Relaxed structures: Fm-3m ZrC(100) on P-62m Pt2Ge(10-11)

4 cells of ZrC(100) on 1 of Pt2Ge(10-11), with [01-1] along [1-210]; the film is strained by +2.3% and +0.9% in the plane and −0.5% along its normal. The learned potential PET-MAD placed the film on the substrate, for up to three pairs of terminations. DFT then relaxed up to 6 Å on each side of the interface, with the rest of the substrate held and the rest of the film rigid, and the same atoms of each slab alone.

The interface (20 C, 12 Ge, 24 Pt and 20 Zr atoms), relaxed in r2SCAN+rVV10:
76
Lattice="6.7115 0 0 3.3558 6.8097 0 0 0 35.84" pbc="T T F"
Pt 7.597 5.564 6.718
Ge 6.63 3.292 7.068
Pt 2.429 3.245 7.162
Ge 3.248 5.555 7.186
Ge 3.225 0.863 7.373
Pt 0.747 1.008 7.745
Pt 5.387 5.203 8.221
Pt 4.765 2.471 8.543
Pt 8.608 6.545 9.085
Pt 7.691 3.729 9.468
Pt 2.512 1.166 9.959
Ge 6.715 1.336 10.268
Ge 3.304 3.4 10.473
Ge 6.682 5.65 10.584
Pt 4.15 5.716 10.656
Pt 5.613 3.256 11.319
Pt 4.628 0.617 11.761
Pt 8.605 4.622 12.127
Pt 1.272 1.817 12.493
Pt 5.914 6.058 13.086
Ge 3.4 6.352 13.069
Ge 3.402 1.539 13.647
Ge 6.723 3.705 13.672
Pt 4.179 3.893 13.816
Pt 5.7 1.37 14.403
Pt 8.307 5.428 14.862
Pt 1.803 2.586 15.178
Pt 4.41 6.499 15.467
Pt 5.912 4.016 16.169
Ge 3.402 4.352 16.356
Ge 6.747 6.304 16.474
Ge 6.672 1.711 16.765
Pt 4.057 1.891 16.816
Pt 8.905 6.415 17.745
Pt 8.341 3.443 17.865
Pt 1.787 0.423 18.007
C 5.193 0.022 19.82
Zr 3.512 1.769 19.838
Zr 6.841 5.124 19.832
Zr 6.791 1.762 19.897
C 1.809 3.45 19.909
C 5.165 3.439 19.903
Zr 3.551 5.101 19.878
C 1.838 0.013 19.962
Zr 5.175 0.018 22.134
C 3.508 1.733 22.137
C 6.84 1.735 22.145
Zr 1.822 3.439 22.146
C 3.499 5.135 22.143
C 6.864 5.14 22.129
Zr 1.83 0.029 22.156
Zr 5.177 3.428 22.177
C 1.822 0.027 24.485
C 5.178 0.027 24.485
Zr 3.5 1.729 24.485
Zr 6.856 1.729 24.485
C 1.822 3.432 24.485
C 5.178 3.432 24.485
Zr 3.5 5.134 24.485
Zr 6.856 5.134 24.485
Zr 1.821 0.028 26.793
Zr 5.177 0.028 26.793
C 3.497 1.727 26.829
C 6.852 1.727 26.829
Zr 1.821 3.433 26.793
Zr 5.177 3.433 26.793
C 3.497 5.132 26.829
C 6.852 5.132 26.829
C 1.821 0.023 29.137
C 5.177 0.023 29.137
Zr 3.497 1.729 29.067
Zr 6.853 1.729 29.067
C 1.821 3.428 29.137
C 5.177 3.428 29.137
Zr 3.497 5.134 29.067
Zr 6.853 5.134 29.067

The strained slab of Fm-3m ZrC(100) alone (20 C and 20 Zr atoms), relaxed in r2SCAN+rVV10:
40
Lattice="6.7115 0 0 3.3558 6.8097 0 0 0 22.4" pbc="T T F"
Zr 3.518 1.692 6.615
Zr 6.874 1.692 6.615
C 1.841 3.393 6.555
C 5.197 3.393 6.555
Zr 3.518 5.097 6.615
Zr 6.874 5.097 6.615
C 5.197 6.798 6.555
C 8.552 6.798 6.555
C 3.518 1.692 8.845
C 6.874 1.692 8.845
C 3.518 5.096 8.845
C 6.874 5.096 8.845
Zr 1.841 3.395 8.877
Zr 5.196 3.395 8.877
Zr 5.196 6.8 8.877
Zr 8.552 6.8 8.877
Zr 3.518 1.692 11.201
Zr 6.873 1.692 11.201
C 1.84 3.394 11.201
C 5.195 3.394 11.201
Zr 3.518 5.097 11.201
Zr 6.873 5.097 11.201
C 5.195 6.799 11.201
C 8.551 6.799 11.201
C 3.514 1.69 13.544
C 6.87 1.69 13.544
Zr 1.839 3.396 13.509
Zr 5.194 3.396 13.509
C 3.514 5.095 13.544
C 6.87 5.095 13.544
Zr 5.194 6.8 13.509
Zr 8.55 6.8 13.509
Zr 3.514 1.691 15.782
Zr 6.87 1.691 15.782
Zr 3.514 5.096 15.782
Zr 6.87 5.096 15.782
C 1.839 3.39 15.853
C 5.194 3.39 15.853
C 5.194 6.795 15.853
C 8.55 6.795 15.853

The interface (20 C, 12 Ge, 24 Pt and 20 Zr atoms), relaxed in r2SCAN+rVV10:
76
Lattice="6.7115 0 0 3.3558 6.8097 0 0 0 35.84" pbc="T T F"
Ge 6.239 5.266 6.8
Pt 8.054 3.559 6.999
Pt 8.348 6.446 6.997
Ge 6.707 1.333 7.283
Pt 2.356 0.774 7.549
Pt 3.938 5.261 7.481
Ge 3.297 2.989 8.391
Pt 5.755 3.402 8.437
Pt 4.496 0.957 9.284
Pt 8.532 4.87 9.399
Pt 0.898 1.692 9.653
Pt 5.776 6.017 10.01
Ge 3.41 6.248 10.585
Pt 4.102 3.661 10.768
Ge 6.699 3.756 10.836
Ge 3.317 0.996 11.5
Pt 5.769 1.464 11.683
Pt 7.984 5.578 12.055
Pt 1.894 2.773 12.421
Pt 4.714 6.743 12.694
Pt 5.827 4.115 13.26
Ge 3.427 4.391 13.295
Ge 6.754 1.874 14.024
Pt 4.274 1.849 14.068
Ge 6.837 5.972 14.441
Pt 9.264 6.269 14.565
Pt 1.937 0.868 15.226
Pt 8.095 3.715 15.203
Pt 4.634 4.969 15.919
Ge 3.507 2.747 16.317
Pt 4.238 0.143 16.817
Pt 5.973 2.573 16.758
Ge 6.762 0.124 16.934
Pt 2.324 4.638 17.738
Ge 6.368 4.862 17.66
Pt 1.955 1.545 17.845
C 5.755 4.784 19.638
Zr 4.066 3.034 19.727
C 2.354 1.362 19.843
C 5.692 1.368 19.829
Zr 7.373 3.033 19.797
C 2.399 4.778 19.805
Zr 4.03 6.463 19.803
Zr 7.444 6.525 19.776
C 4.066 3.074 22.017
Zr 2.384 4.762 22.043
C 4.063 6.46 22.042
C 7.402 6.471 22.047
Zr 2.379 1.361 22.062
Zr 5.729 1.381 22.087
C 7.395 3.072 22.054
Zr 5.748 4.776 22.063
C 2.379 1.366 24.392
C 5.735 1.366 24.392
Zr 4.057 3.069 24.392
Zr 7.412 3.069 24.392
C 2.379 4.771 24.392
C 5.735 4.771 24.392
Zr 4.057 6.474 24.392
Zr 7.412 6.474 24.392
Zr 2.378 1.368 26.7
Zr 5.734 1.368 26.7
C 4.053 3.067 26.735
C 7.409 3.067 26.735
Zr 2.378 4.772 26.7
Zr 5.734 4.772 26.7
C 4.053 6.471 26.735
C 7.409 6.471 26.735
C 2.378 1.363 29.044
C 5.734 1.363 29.044
Zr 4.054 3.068 28.974
Zr 7.409 3.068 28.974
C 2.378 4.767 29.044
C 5.734 4.767 29.044
Zr 4.054 6.473 28.974
Zr 7.409 6.473 28.974
